Relaxed surfaces of UIr2 (Fd-3m)

Miller indices refer to the conventional cell with roughly a = 7.5 Å. A slab's termination, or an adsorbate's site, needn't be the most stable one. Unless it was free, the lattice is the bulk crystal's, which may come from another functional.

A (110) slab (12 Ir and 6 U atoms, net moment 10.7 μB), relaxed in RPBE with the first 6 atoms held:
18
Lattice="5.3507 0 0 0 7.567 0 0 0 22.1084" pbc="T T F"
Ir 4.013 1.892 10.385
Ir 1.338 5.675 10.385
U 1.338 0.946 11.723
Ir 0 3.784 11.723
Ir 2.675 3.784 11.723
U 4.013 6.621 11.723
Ir 4.013 2.662 7.894
Ir 1.338 4.905 7.894
U 1.338 2.586 9.01
U 4.013 4.981 9.01
Ir 0 0 9.078
Ir 2.675 0 9.078
Ir 4.013 1.96 13.173
Ir 1.338 5.607 13.173
Ir 0 0 14.186
Ir 2.675 0 14.186
U 1.338 2.854 14.179
U 4.013 4.713 14.179

A (110) slab (12 Ir and 6 U atoms, net moment 10.7 μB), relaxed in RPBE with the first 10 atoms held:
18
Lattice="5.3507 0 0 0 7.567 0 0 0 22.1084" pbc="T T F"
Ir 0 0 6.672
Ir 2.675 0 6.672
U 1.338 2.854 6.679
U 4.013 4.713 6.679
Ir 4.013 1.96 7.686
Ir 1.338 5.607 7.686
U 1.338 0.946 9.135
Ir 0 3.784 9.135
Ir 2.675 3.784 9.135
U 4.013 6.621 9.135
Ir 4.013 1.789 10.348
Ir 1.338 5.778 10.348
Ir 0 0 11.783
Ir 2.675 0 11.783
U 1.338 2.606 11.831
U 4.013 4.961 11.831
Ir 4.013 2.543 12.85
Ir 1.338 5.024 12.85

A (110) slab with S added as an adsorbate (12 Ir, 1 S and 6 U atoms, net moment 9.6 μB), relaxed in RPBE with the first 8 atoms held:
19
Lattice="5.3507 0 0 0 7.567 0 0 0 22.1084" pbc="T T F"
Ir 4.013 2.662 6.644
Ir 1.338 4.905 6.644
Ir 0 0 7.828
Ir 2.675 0 7.828
U 1.338 2.586 7.76
U 4.013 4.981 7.76
Ir 4.013 1.892 9.135
Ir 1.338 5.675 9.135
Ir 2.677 3.79 10.341
Ir 5.349 3.79 10.341
U 4.013 6.681 10.317
U 1.338 0.942 10.407
Ir 4.013 2.049 11.877
Ir 1.338 5.51 11.927
Ir 0.022 0.008 12.824
Ir 2.653 0.008 12.824
U 4.013 5.002 12.76
U 1.338 2.828 12.979
S 4.013 2.814 14.281

A (110) slab with S added as an adsorbate (12 Ir, 1 S and 6 U atoms, net moment 11.3 μB), relaxed in RPBE with the first 10 atoms held:
19
Lattice="5.3507 0 0 0 7.567 0 0 0 22.1084" pbc="T T F"
Ir 0 0 6.672
Ir 2.675 0 6.672
U 1.338 2.854 6.679
U 4.013 4.713 6.679
Ir 4.013 1.96 7.686
Ir 1.338 5.607 7.686
U 1.338 0.946 9.135
Ir 0 3.784 9.135
Ir 2.675 3.784 9.135
U 4.013 6.621 9.135
Ir 4.025 1.795 10.346
Ir 1.365 5.76 10.363
Ir 5.088 7.365 11.737
Ir 2.423 0.212 11.819
U 1.265 2.764 11.837
U 3.804 4.884 11.958
Ir 3.895 2.33 12.914
Ir 1.127 5.406 12.968
S 0.062 3.696 14.223

A (110) slab (12 Ir and 6 U atoms, net moment 10.4 μB), relaxed in RPBE with the first 8 atoms held:
18
Lattice="5.3507 0 0 0 7.567 0 0 0 22.1084" pbc="T T F"
Ir 4.013 2.662 6.644
Ir 1.338 4.905 6.644
Ir 0 0 7.828
Ir 2.675 0 7.828
U 1.338 2.586 7.76
U 4.013 4.981 7.76
Ir 4.013 1.892 9.135
Ir 1.338 5.675 9.135
Ir 0 3.784 10.349
Ir 2.675 3.784 10.349
U 1.338 0.92 10.396
U 4.013 6.647 10.396
Ir 4.013 2.025 11.911
Ir 1.338 5.542 11.911
Ir 0 0 12.844
Ir 2.675 0 12.844
U 1.338 2.825 12.859
U 4.013 4.742 12.859
